Relaxed point defects in LiBC (P63/mmc)

Each is one defect in a periodic cell, named by the atoms that it adds and removes. Nearby atoms may have rearranged, and its site needn't be the most stable one. Unless it was free, the lattice is the bulk crystal's, which may come from another functional.

B in place of one Li atom (B33C32Li31, charge +2), relaxed in r2SCAN:
96
Lattice="0 -9.4906 0 -5.4794 -4.7453 -7.002 5.4794 -4.7453 -7.002" pbc="T T T"
Li 0.004 -14.311 -13.966
B 0.02 -10.409 -13.687
C -1.348 -15.039 -12.27
C 0.02 -17.392 -12.217
B 0.014 -15.819 -12.233
B -1.362 -13.471 -12.213
B 1.394 -13.476 -12.214
B 0.015 -11.186 -12.161
C 0.024 -12.711 -12.094
Li -1.357 -16.603 -10.514
Li 1.355 -16.601 -10.517
Li -0.004 -14.248 -10.47
Li -0.01 -9.456 -10.477
Li -1.377 -11.913 -10.442
Li 1.371 -11.916 -10.435
B -1.386 -15.009 -8.774
B 1.356 -15.006 -8.77
C -1.39 -13.426 -8.756
C 1.349 -13.425 -8.754
B -2.758 -12.637 -8.787
B -0.015 -12.639 -8.752
B 2.728 -12.635 -8.786
C -0.023 -11.053 -8.782
C -2.765 -11.048 -8.782
C 2.724 -11.043 -8.785
B -1.387 -10.264 -8.781
B 1.358 -10.262 -8.783
C -1.391 -8.677 -8.785
C 1.351 -8.677 -8.788
B -0.013 -7.888 -8.787
B 2.719 -7.884 -8.754
C -0.021 -6.307 -8.793
C 4.1 -8.657 -8.75
B -2.745 -7.886 -8.747
C -2.769 -6.304 -8.732
C 2.726 -6.3 -8.729
B -4.099 -14.969 -8.647
B 4.068 -14.968 -8.641
Li -2.706 -14.199 -7.052
Li -4.13 -11.867 -7.051
Li -0.007 -14.229 -7.026
Li 2.691 -14.191 -7.038
Li -1.371 -11.853 -7.026
Li 1.368 -11.852 -7.025
Li 4.126 -11.876 -7.049
Li -2.731 -9.519 -7.004
Li 0.003 -9.491 -7.018
Li 2.732 -9.519 -7.004
Li -3.986 -7.261 -7.01
Li 3.987 -7.247 -7.008
Li -1.325 -7.122 -7.044
Li 1.334 -7.116 -7.039
C -4.162 -5.562 -5.558
C 4.209 -5.558 -5.527
B -2.728 -6.345 -5.373
B 2.758 -6.34 -5.36
C -2.734 -12.68 -5.273
C 2.775 -12.677 -5.284
B -2.736 -11.085 -5.265
B 2.765 -11.083 -5.265
C -4.087 -10.295 -5.273
B -1.356 -8.703 -5.265
B 1.389 -8.704 -5.266
C -2.727 -7.913 -5.267
C 0.021 -7.919 -5.282
C 2.77 -7.911 -5.266
B 0.014 -6.339 -5.263
C -1.363 -5.548 -5.285
C 1.405 -5.546 -5.281
B -1.361 -3.967 -5.275
B 1.387 -3.966 -5.278
B -4.132 -3.932 -5.341
B 4.158 -3.93 -5.341
C 0.021 -12.67 -5.245
B 0.014 -11.08 -5.236
C -1.352 -10.294 -5.238
C 1.397 -10.292 -5.239
Li -1.424 -11.883 -3.561
Li 1.438 -11.88 -3.557
Li -2.703 -9.503 -3.486
Li 2.7 -9.503 -3.489
Li 0.008 -9.408 -3.544
Li -1.396 -7.095 -3.537
Li 1.399 -7.094 -3.536
Li -2.707 -4.721 -3.475
Li 0 -4.704 -3.488
Li 2.694 -4.723 -3.471
C -1.394 -8.674 -1.804
C 1.351 -8.677 -1.808
B -0.015 -7.897 -1.758
B -1.375 -5.515 -1.761
B 1.347 -5.516 -1.758
C -0.02 -6.311 -1.727
C 1.34 -3.916 -1.733
B -0.012 -3.149 -1.584
C -0.024 -1.483 -1.206

B in place of one Li atom (B33C32Li31, charge +1, atomic moments summing to 0.6 μB), loosely relaxed in r2SCAN:
96
Lattice="0 -9.4906 0 -5.4794 -4.7453 -7.002 5.4794 -4.7453 -7.002" pbc="T T T"
Li 0.004 -14.317 -13.951
B -0.006 -10.39 -13.694
C -1.352 -15.045 -12.261
C 0.017 -17.388 -12.221
B 0.015 -15.83 -12.233
B -1.358 -13.478 -12.229
B 1.39 -13.482 -12.226
B 0.022 -11.188 -12.218
C 0.021 -12.727 -12.149
Li -1.355 -16.603 -10.523
Li 1.353 -16.597 -10.519
Li -0.002 -14.252 -10.492
Li -1.361 -11.91 -10.483
Li 1.357 -11.903 -10.47
Li 0.002 -9.484 -10.519
B -1.387 -15.006 -8.769
B 1.357 -15.005 -8.767
C -1.39 -13.425 -8.754
B -2.758 -12.636 -8.792
B -0.014 -12.641 -8.754
B 2.729 -12.633 -8.788
C -0.022 -11.054 -8.778
C -2.762 -11.047 -8.79
C 2.721 -11.044 -8.794
B -1.385 -10.262 -8.784
B 1.355 -10.26 -8.783
C -1.393 -8.675 -8.781
C 1.352 -8.676 -8.784
C 4.098 -8.664 -8.751
B -0.013 -7.889 -8.784
B 2.724 -7.882 -8.752
C -0.021 -6.307 -8.784
C 1.35 -13.425 -8.749
B -2.75 -7.885 -8.741
C -2.772 -6.301 -8.726
C 2.729 -6.299 -8.732
B -4.107 -14.968 -8.637
B 4.081 -14.969 -8.635
Li -2.722 -14.194 -7.039
Li -0.004 -14.232 -7.027
Li 2.716 -14.185 -7.027
Li -4.14 -11.886 -7.035
Li -1.375 -11.853 -7.027
Li 1.373 -11.851 -7.025
Li 4.138 -11.885 -7.028
Li -2.733 -9.514 -7.002
Li 0.002 -9.493 -7.018
Li 2.737 -9.515 -7.002
Li -4.025 -7.253 -6.985
Li 4.02 -7.256 -6.989
Li -1.338 -7.116 -7.038
Li 1.343 -7.113 -7.038
C -4.145 -5.542 -5.478
C 4.189 -5.533 -5.496
B -2.732 -6.345 -5.353
B 2.763 -6.341 -5.36
C -2.73 -12.673 -5.283
C 2.77 -12.671 -5.27
B -2.733 -11.086 -5.264
B 2.763 -11.082 -5.261
C -4.087 -10.301 -5.257
B -1.357 -8.703 -5.263
B 1.388 -8.701 -5.267
C -2.724 -7.916 -5.276
C 0.02 -7.916 -5.278
C 2.768 -7.913 -5.278
B 0.015 -6.335 -5.262
C -1.362 -5.548 -5.277
C 1.406 -5.545 -5.28
B -1.362 -3.966 -5.274
B 1.387 -3.965 -5.271
B -4.127 -3.944 -5.326
B 4.152 -3.937 -5.319
C 0.02 -12.667 -5.24
B 0.014 -11.078 -5.239
C -1.352 -10.292 -5.239
C 1.395 -10.289 -5.245
Li -1.422 -11.88 -3.556
Li 1.438 -11.877 -3.551
Li -2.712 -9.497 -3.488
Li 2.71 -9.497 -3.494
Li 0.007 -9.411 -3.533
Li -1.393 -7.098 -3.531
Li 1.399 -7.095 -3.534
Li -2.724 -4.721 -3.488
Li -0.002 -4.703 -3.486
Li 2.71 -4.722 -3.486
C -1.394 -8.671 -1.8
C 1.352 -8.672 -1.811
B -0.015 -7.895 -1.762
B -1.377 -5.518 -1.767
B 1.35 -5.517 -1.765
C -0.019 -6.31 -1.741
C 1.342 -3.922 -1.734
B -0.012 -3.15 -1.588
C -0.023 -1.511 -1.228

C in place of one B atom (B63C65Li64, charge +1), loosely relaxed in r2SCAN:
192
Lattice="-9.5889 2.3726 -7.002 9.5889 -2.3726 -7.002 4.1095 -11.8632 0" pbc="T T T"
B 2.737 -11.071 -12.261
B 5.48 -11.071 -12.261
B 1.367 -8.696 -12.259
B 4.109 -8.695 -12.261
C 2.738 -7.904 -12.255
B 2.738 -6.324 -12.259
C 1.37 -5.531 -12.255
B 1.37 -3.953 -12.256
C 0 -3.16 -12.255
C 2.74 -3.16 -12.255
B 0 -1.583 -12.259
C -1.37 -0.787 -12.255
C 1.37 -0.787 -12.255
C 4.109 -10.277 -12.241
Li 2.734 -9.488 -10.565
Li 5.487 -9.487 -10.568
Li 0.001 -0.007 -10.564
Li 6.863 -11.871 -10.535
Li 0 -9.493 -10.511
Li -1.368 -7.118 -10.503
Li 1.372 -7.116 -10.513
Li 4.109 -7.098 -10.537
Li -2.738 -4.742 -10.5
Li 0.003 -4.747 -10.506
Li 2.74 -4.742 -10.508
Li 5.479 -4.743 -10.505
Li -1.37 -2.375 -10.512
Li 1.373 -2.375 -10.514
Li 4.11 -2.374 -10.506
Li -2.753 -0.009 -10.534
B 8.207 -12.655 -8.753
B 10.954 -12.657 -8.753
C 8.188 -11.078 -8.752
C 2.807 -11.042 -8.752
C 5.416 -11.04 -8.753
B -1.349 -10.282 -8.752
B 1.399 -10.269 -8.753
C 4.11 -10.287 -8.752
B 6.824 -10.267 -8.753
B 9.569 -10.282 -8.753
C 4.11 -8.785 -8.752
C -1.363 -8.705 -8.752
C 1.379 -8.709 -8.752
C 6.84 -8.707 -8.752
C 9.585 -8.704 -8.753
B -2.737 -7.91 -8.752
B 0.002 -7.913 -8.752
B 2.741 -7.944 -8.753
B 5.477 -7.941 -8.753
B 8.219 -7.913 -8.753
C 2.751 -6.359 -8.752
C 5.464 -6.356 -8.752
C -2.737 -6.33 -8.752
C 0.004 -6.338 -8.752
C 8.216 -6.338 -8.752
B 1.377 -5.555 -8.752
B 6.842 -5.553 -8.752
B -4.108 -5.533 -8.753
B -1.366 -5.54 -8.752
B 4.105 -5.546 -8.752
C -4.101 -3.95 -8.753
C -1.367 -3.958 -8.753
C 1.375 -3.968 -8.752
C 4.102 -3.96 -8.752
C 6.841 -3.969 -8.752
B -5.474 -3.162 -8.753
B -2.727 -3.152 -8.753
B 0.004 -3.177 -8.752
B 2.731 -3.159 -8.752
B 5.474 -3.168 -8.752
C -5.471 -1.582 -8.753
C -2.717 -1.562 -8.753
C 0.004 -1.59 -8.753
C 2.72 -1.567 -8.753
C 5.471 -1.586 -8.752
B -4.096 -0.789 -8.753
B -1.335 -0.782 -8.752
B 1.341 -0.78 -8.752
C -6.834 0.787 -8.752
C -4.077 0.787 -8.752
Li 6.863 -11.871 -6.97
Li 9.588 -11.864 -7.003
Li 12.326 -11.863 -7.009
Li -2.738 -9.492 -7.007
Li 0 -9.494 -6.994
Li 8.22 -9.492 -6.993
Li 10.956 -9.49 -7.006
Li -4.109 -7.117 -7.009
Li -1.368 -7.118 -7.002
Li 1.372 -7.116 -6.992
Li 4.11 -7.098 -6.968
Li 6.847 -7.115 -6.992
Li 9.589 -7.119 -7.001
Li -5.48 -4.745 -7.008
Li -2.738 -4.742 -7.005
Li 0.003 -4.747 -6.999
Li 2.74 -4.741 -6.996
Li 5.479 -4.743 -6.999
Li 8.217 -4.748 -7.005
Li -6.85 -2.373 -7.005
Li -4.109 -2.373 -7.001
Li -1.37 -2.374 -6.993
Li 1.372 -2.375 -6.991
Li 4.11 -2.373 -6.999
Li 6.848 -2.374 -7.007
Li -8.218 -0.003 -7.006
Li -5.48 -0.002 -7.001
Li -2.754 -0.009 -6.971
Li 2.734 -9.488 -6.939
Li 5.486 -9.487 -6.939
Li 0.001 -0.007 -6.941
C 8.218 -12.649 -5.252
C 10.957 -12.649 -5.253
C -1.371 -10.276 -5.251
C 4.109 -10.277 -5.264
C 9.588 -10.275 -5.252
B -1.37 -8.696 -5.255
B 9.589 -8.696 -5.252
C -2.74 -7.903 -5.253
C -0.001 -7.903 -5.251
B -2.738 -6.323 -5.257
B 0 -6.324 -5.251
B 8.219 -6.325 -5.252
C -4.109 -5.531 -5.253
C -1.369 -5.53 -5.254
C 4.11 -5.531 -5.25
C 6.85 -5.531 -5.251
B -4.109 -3.951 -5.257
B -1.37 -3.952 -5.252
B 4.109 -3.952 -5.25
B 6.848 -3.953 -5.256
C -5.479 -3.158 -5.252
C -2.739 -3.159 -5.252
C 5.479 -3.158 -5.252
B -5.479 -1.579 -5.253
B 5.477 -1.579 -5.256
C -4.109 -0.785 -5.251
B -6.85 0.791 -5.256
B 2.737 -11.071 -5.244
B 5.48 -11.071 -5.244
B 8.219 -11.069 -5.248
C 1.368 -10.276 -5.249
C 6.849 -10.276 -5.249
B 1.367 -8.696 -5.246
B 4.109 -8.695 -5.245
B 6.851 -8.696 -5.246
C 2.738 -7.904 -5.25
C 5.48 -7.903 -5.25
C 8.219 -7.903 -5.249
B 2.739 -6.323 -5.245
B 5.48 -6.323 -5.246
C 1.37 -5.531 -5.25
B 1.37 -3.953 -5.248
C 0.001 -3.16 -5.249
C 2.74 -3.16 -5.25
B -2.74 -1.581 -5.247
B 0 -1.583 -5.246
B 2.739 -1.582 -5.247
C -1.37 -0.787 -5.25
C 1.37 -0.787 -5.25
B -4.112 0.794 -5.247
Li 6.851 -11.865 -3.496
Li -0.001 -9.491 -3.5
Li 2.737 -9.491 -3.494
Li 5.48 -9.49 -3.494
Li -1.369 -7.119 -3.51
Li 1.367 -7.117 -3.497
Li 4.109 -7.117 -3.495
Li -2.742 -4.742 -3.511
Li 0 -4.747 -3.502
Li 2.739 -4.746 -3.498
Li 5.48 -4.746 -3.502
Li -1.372 -2.375 -3.497
Li 1.371 -2.375 -3.497
Li 4.109 -2.375 -3.502
Li -2.741 -0.002 -3.496
Li 0 -0.003 -3.493
C 2.736 -11.082 -1.751
C 5.481 -11.077 -1.75
B 4.108 -10.283 -1.75
C 1.355 -8.704 -1.751
C 4.107 -8.702 -1.751
B 2.733 -7.911 -1.751
C 2.741 -6.331 -1.751
B 1.371 -5.537 -1.751
C 1.371 -3.959 -1.751
B 0 -3.166 -1.75
B 2.746 -3.164 -1.751
C 0.004 -1.587 -1.75
B -1.372 -0.8 -1.75
B 1.379 -0.793 -1.75
Li 0 -0.003 -0.007

One C vacancy (B64C63Li64, charge +2), relaxed in r2SCAN:
191
Lattice="-9.5889 2.3726 -7.002 9.5889 -2.3726 -7.002 4.1095 -11.8632 0" pbc="T T T"
B 2.606 -11.153 -12.252
B 5.603 -11.152 -12.253
C 1.382 -10.274 -12.254
B 1.35 -8.694 -12.254
B 4.103 -8.548 -12.254
C 2.733 -7.924 -12.253
B 2.74 -6.315 -12.253
C 1.367 -5.54 -12.253
C 4.101 -5.537 -12.254
B 1.371 -3.959 -12.253
C -0.002 -3.165 -12.253
C 2.73 -3.16 -12.253
B -0.003 -1.607 -12.254
C -1.355 -0.788 -12.254
C 1.346 -0.786 -12.254
Li -0.024 -9.496 -10.478
Li -1.382 -7.122 -10.498
Li 1.356 -7.106 -10.473
Li 6.856 -7.103 -10.477
Li -0.006 -4.758 -10.491
Li 2.734 -4.746 -10.485
Li 5.478 -4.741 -10.49
Li -1.382 -2.4 -10.477
Li 1.374 -2.397 -10.474
Li 4.11 -2.383 -10.49
Li -0.003 -0.039 -10.451
Li 6.865 -11.882 -10.442
Li 2.712 -9.485 -10.447
Li 5.498 -9.486 -10.448
Li 4.106 -7.098 -10.439
Li -2.765 -0.02 -10.444
B 10.955 -12.662 -8.752
C 2.735 -11.084 -8.762
C 5.479 -11.083 -8.761
B -1.371 -10.292 -8.759
B 1.366 -10.29 -8.753
B 4.107 -10.29 -8.763
B 6.849 -10.29 -8.75
B 9.587 -10.289 -8.751
C -1.37 -8.71 -8.758
C 1.368 -8.71 -8.759
C 4.108 -8.708 -8.759
C 6.847 -8.71 -8.76
B -2.74 -7.917 -8.755
B -0.002 -7.916 -8.753
B 8.218 -7.915 -8.754
C 8.216 -6.336 -8.754
B -4.113 -5.541 -8.755
B -1.371 -5.543 -8.751
B 6.845 -5.543 -8.752
C -4.113 -3.963 -8.755
C -1.373 -3.964 -8.751
C 6.845 -3.965 -8.754
B -2.744 -3.17 -8.753
B 5.474 -3.172 -8.754
C -5.483 -1.591 -8.756
C -2.745 -1.593 -8.751
C -0.003 -1.591 -8.758
C 5.477 -1.592 -8.751
B -4.116 -0.8 -8.751
B -1.375 -0.8 -8.751
C -4.113 0.781 -8.754
B 8.218 -12.665 -8.747
C 8.219 -11.083 -8.747
B 2.737 -7.914 -8.749
B 5.477 -7.914 -8.749
C -2.742 -6.337 -8.746
C -0.002 -6.336 -8.75
C 2.737 -6.336 -8.748
C 5.476 -6.336 -8.748
B 1.367 -5.542 -8.746
B 4.106 -5.542 -8.744
C 1.366 -3.963 -8.749
C 4.106 -3.964 -8.748
B -0.003 -3.172 -8.749
B 2.737 -3.171 -8.746
C 2.738 -1.593 -8.749
B 1.368 -0.8 -8.75
Li 12.302 -11.859 -7.056
Li -2.724 -9.509 -7.062
Li -4.088 -7.113 -7.057
Li -5.482 -4.725 -7.065
Li 6.825 -2.392 -7.06
Li 6.841 -11.871 -6.997
Li 9.565 -11.869 -7.026
Li 0.007 -9.498 -7.008
Li 2.738 -9.496 -6.997
Li 5.47 -9.498 -6.994
Li 8.206 -9.497 -7.006
Li 10.947 -9.48 -7.03
Li -1.35 -7.12 -7.025
Li 1.372 -7.121 -7
Li 4.105 -7.123 -6.995
Li 6.842 -7.124 -7.002
Li 9.58 -7.129 -7.013
Li 2.735 -4.751 -6.995
Li 5.469 -4.757 -7.008
Li 8.207 -4.772 -7.028
Li -2.732 -4.732 -7.028
Li 0.005 -4.746 -7.004
Li -6.855 -2.374 -7.018
Li -4.11 -2.37 -7.014
Li -1.373 -2.372 -7.001
Li 1.366 -2.376 -6.996
Li 4.097 -2.384 -7.007
Li -8.215 -0.023 -7.03
Li -5.48 -0.009 -7.014
Li -2.744 -0.005 -6.999
Li -0.005 -0.003 -6.996
C 8.221 -12.655 -5.251
B 2.734 -11.076 -5.252
B 5.476 -11.078 -5.251
B 8.215 -11.079 -5.251
C -1.381 -10.28 -5.251
C 1.362 -10.282 -5.252
C 4.105 -10.282 -5.252
C 6.849 -10.285 -5.252
C 9.591 -10.284 -5.252
B -1.369 -8.712 -5.252
B 1.361 -8.706 -5.252
B 4.103 -8.703 -5.252
B 6.845 -8.705 -5.252
B 9.587 -8.7 -5.252
C -2.764 -7.899 -5.251
C -0.015 -7.908 -5.252
C 2.73 -7.91 -5.251
C 5.477 -7.909 -5.252
C 8.218 -7.91 -5.252
B -0.007 -6.332 -5.251
B 2.733 -6.332 -5.252
B 5.472 -6.33 -5.252
B 8.215 -6.333 -5.251
C -1.382 -5.538 -5.251
C 1.361 -5.538 -5.252
C 4.104 -5.536 -5.251
C 6.849 -5.535 -5.251
B -1.378 -3.955 -5.252
B 1.361 -3.96 -5.251
B 4.103 -3.96 -5.251
B 6.832 -3.964 -5.251
B -4.122 -3.938 -5.252
C -2.75 -3.167 -5.252
C -0.009 -3.165 -5.251
C 2.735 -3.167 -5.251
C 5.481 -3.164 -5.251
B -5.484 -1.577 -5.252
B -2.749 -1.584 -5.252
B -0.006 -1.586 -5.251
B 2.737 -1.59 -5.251
B 5.467 -1.597 -5.251
C -4.119 -0.789 -5.251
C -1.377 -0.793 -5.252
C 1.368 -0.793 -5.251
B -6.842 0.787 -5.251
B -4.115 0.789 -5.251
B -2.731 -6.319 -5.25
C -4.118 -5.551 -5.25
Li 6.841 -11.871 -3.507
Li 0.006 -9.499 -3.495
Li 2.738 -9.498 -3.508
Li 5.471 -9.498 -3.509
Li -1.351 -7.121 -3.479
Li 1.373 -7.122 -3.505
Li 4.104 -7.122 -3.509
Li 6.841 -7.125 -3.501
Li 2.736 -4.751 -3.509
Li 5.471 -4.758 -3.496
Li 0.003 -4.744 -3.5
Li -1.373 -2.372 -3.502
Li 1.366 -2.376 -3.508
Li 4.097 -2.383 -3.497
Li -2.743 -0.004 -3.504
Li -0.005 -0.003 -3.508
B 2.737 -7.914 -1.753
C -0.002 -6.336 -1.753
C 2.737 -6.336 -1.755
B 1.367 -5.542 -1.757
B 4.106 -5.541 -1.759
C 1.365 -3.963 -1.755
B -0.003 -3.172 -1.754
B 2.737 -3.171 -1.757
C 2.737 -1.593 -1.754
B -1.374 -0.8 -1.752
B 1.368 -0.8 -1.753
C 2.736 -11.084 -1.742
C 5.479 -11.083 -1.742
B 4.107 -10.29 -1.74
C 1.368 -8.71 -1.743
C 4.108 -8.708 -1.742
C -0.003 -1.59 -1.745
Li -0.004 -0.038 -0.052

One Li vacancy (B64C64Li63, charge -1), relaxed in r2SCAN:
191
Lattice="-9.5889 2.3726 -7.002 9.5889 -2.3726 -7.002 4.1095 -11.8632 0" pbc="T T T"
B 1.373 -8.701 -12.259
B 2.736 -6.326 -12.253
C 1.366 -5.529 -12.259
C 4.106 -5.533 -12.25
B 1.368 -3.947 -12.258
C -0.002 -3.152 -12.259
B 2.752 -11.078 -12.234
B 5.464 -11.078 -12.235
C 4.107 -10.274 -12.2
B 4.108 -8.705 -12.233
C 2.738 -7.904 -12.248
C 2.738 -3.158 -12.248
B 0 -1.563 -12.235
B 2.732 -1.576 -12.233
C -1.373 -0.787 -12.2
C 1.371 -0.786 -12.199
Li 6.845 -11.866 -10.506
Li -0.001 -9.494 -10.506
Li 2.744 -9.494 -10.506
Li 5.474 -9.493 -10.506
Li -1.369 -7.118 -10.507
Li 1.37 -7.122 -10.509
Li 4.109 -7.117 -10.502
Li -0.001 -4.742 -10.51
Li 2.738 -4.742 -10.506
Li 5.483 -4.743 -10.498
Li -1.371 -2.366 -10.506
Li 1.371 -2.366 -10.507
Li 4.114 -2.373 -10.499
Li -2.735 -0.003 -10.505
Li 0 0 -10.51
B 8.222 -12.658 -8.752
C 8.223 -11.078 -8.754
B 9.593 -10.282 -8.756
C -1.369 -8.706 -8.757
C 1.371 -8.706 -8.751
C 6.851 -8.705 -8.751
B -2.746 -7.916 -8.772
B -0.001 -7.914 -8.755
B 8.22 -7.909 -8.755
C -2.739 -6.334 -8.757
C 0 -6.334 -8.756
C 2.741 -6.333 -8.751
C 8.222 -6.332 -8.758
B -1.371 -5.539 -8.755
B 1.369 -5.54 -8.754
C -1.369 -3.96 -8.75
C 1.372 -3.961 -8.751
C 5.483 -1.587 -8.756
C 2.74 -11.078 -8.742
C 5.482 -11.078 -8.743
B -1.374 -10.282 -8.748
B 1.369 -10.285 -8.748
B 4.11 -10.285 -8.745
B 6.852 -10.284 -8.75
C 4.112 -8.705 -8.746
B 2.741 -7.912 -8.75
B 5.481 -7.909 -8.749
C 5.483 -6.33 -8.748
B -4.109 -5.544 -8.748
B 4.111 -5.539 -8.748
B 6.855 -5.535 -8.748
C -4.11 -3.962 -8.748
C 4.114 -3.96 -8.747
C 6.857 -3.957 -8.746
B -5.479 -3.165 -8.746
B -2.741 -3.167 -8.748
B 0 -3.167 -8.749
B 2.743 -3.167 -8.749
B 5.486 -3.164 -8.746
C -5.479 -1.586 -8.746
C -2.739 -1.588 -8.744
C 0.002 -1.588 -8.743
C 2.742 -1.588 -8.746
B -4.11 -0.794 -8.745
B -1.369 -0.794 -8.744
B 1.371 -0.794 -8.745
C -6.853 0.789 -8.745
C -4.111 0.785 -8.748
Li 6.854 -11.864 -7.004
Li 9.608 -11.872 -7.01
Li 12.37 -11.935 -7.003
Li -2.825 -9.491 -7.003
Li -0.016 -9.491 -7.003
Li 2.737 -9.49 -7.002
Li 5.482 -9.488 -7.003
Li 8.224 -9.489 -7.006
Li 10.965 -9.498 -7.004
Li -4.152 -7.19 -7.003
Li -1.389 -7.128 -7.01
Li 1.366 -7.119 -7.003
Li 4.113 -7.115 -7
Li 6.858 -7.105 -7.002
Li 9.59 -7.099 -7.009
Li -5.481 -4.764 -6.995
Li -2.749 -4.758 -7.002
Li -0.003 -4.748 -7.004
Li 2.744 -4.745 -7.001
Li 5.498 -4.735 -6.994
Li 8.262 -4.673 -7
Li -6.856 -2.365 -7
Li -4.114 -2.375 -6.998
Li -1.372 -2.375 -7.002
Li 1.372 -2.373 -7.002
Li 4.125 -2.373 -7.001
Li 6.934 -2.372 -7.001
Li -5.498 0.009 -6.994
Li -2.745 0.001 -7
Li 0 0 -7.002
Li -8.261 0.071 -7.002
C 10.963 -12.652 -5.259
C 8.22 -12.649 -5.256
B 2.738 -11.07 -5.259
B 5.479 -11.07 -5.26
B 8.219 -11.07 -5.259
C 1.367 -10.275 -5.258
C 4.108 -10.275 -5.261
C 6.848 -10.275 -5.26
C 9.588 -10.278 -5.258
B -1.376 -8.699 -5.257
B 1.367 -8.697 -5.255
B 4.109 -8.697 -5.254
B 6.85 -8.696 -5.256
B 9.588 -8.698 -5.258
C -2.747 -7.906 -5.258
C -0.004 -7.903 -5.256
C 2.737 -7.903 -5.253
C 5.478 -7.903 -5.254
C 8.219 -7.902 -5.256
B -2.746 -6.328 -5.256
B -0.002 -6.325 -5.256
B 2.74 -6.324 -5.25
B 8.218 -6.32 -5.255
C -1.373 -5.533 -5.256
C 1.368 -5.531 -5.253
B -1.371 -3.954 -5.255
B 1.369 -3.951 -5.254
C -2.741 -3.158 -5.253
C -0.002 -3.158 -5.258
C 2.738 -3.157 -5.253
B -2.743 -1.579 -5.254
B -0.001 -1.579 -5.259
B 2.74 -1.578 -5.256
B 5.483 -1.581 -5.256
C -1.373 -0.785 -5.26
C 1.369 -0.785 -5.261
B -4.113 0.795 -5.252
C -1.373 -10.275 -5.248
B 5.481 -6.324 -5.249
C -4.112 -5.531 -5.246
C 4.109 -5.53 -5.248
C 6.848 -5.53 -5.247
B -4.111 -3.954 -5.248
B 4.11 -3.95 -5.248
B 6.855 -3.948 -5.231
C 5.478 -3.158 -5.247
B -5.483 -1.581 -5.248
C -4.113 -0.785 -5.25
Li 6.845 -11.86 -3.499
Li -0.005 -9.49 -3.504
Li 2.739 -9.497 -3.497
Li 5.48 -9.497 -3.498
Li -1.373 -7.12 -3.506
Li 1.371 -7.121 -3.498
Li 4.11 -7.122 -3.494
Li 6.849 -7.118 -3.501
Li -2.74 -4.745 -3.501
Li 0 -4.747 -3.502
Li 2.739 -4.742 -3.495
Li 5.478 -4.745 -3.496
Li -1.365 -2.371 -3.498
Li 1.365 -2.369 -3.497
Li 4.11 -2.369 -3.498
Li -2.735 0.003 -3.498
Li 0 0 -3.495
C 2.739 -11.077 -1.804
C 5.482 -11.077 -1.804
B 1.378 -10.287 -1.77
B 4.11 -10.3 -1.769
C 1.372 -8.705 -1.756
C 0.003 -6.33 -1.754
B 1.374 -5.537 -1.751
C 1.372 -3.96 -1.755
B 0.002 -3.158 -1.771
C 0.002 -1.589 -1.804
B -1.355 -0.785 -1.769
B 1.357 -0.785 -1.769
C 4.111 -8.711 -1.745
B 2.742 -7.916 -1.746
C 2.743 -6.334 -1.745
B 2.737 -3.163 -1.745
